Relaxed crystal structures

Li5PS (P4/mmm), relaxed in r2SCAN:
{"group": "P4/mmm", "cell": {"a": 4.065, "c": 5.989}, "sites": [["Li", "1a", 0, 0, 0], ["Li", "4i", 0, 0.5, 0.2698], ["P", "1c", 0.5, 0.5, 0], ["S", "1b", 0, 0, 0.5]]}

Li5PS (P63/mmc), relaxed in r2SCAN:
{"group": "P6_3/mmc", "cell": {"a": 4.143, "c": 14.24}, "sites": [["S", "2a", 0, 0, 0], ["P", "2c", "1/3", "2/3", 0.25], ["Li", "2d", "1/3", "2/3", 0.75], ["Li", "4e", 0, 0, 0.1656], ["Li", "4f", "1/3", "2/3", 0.0616]]}
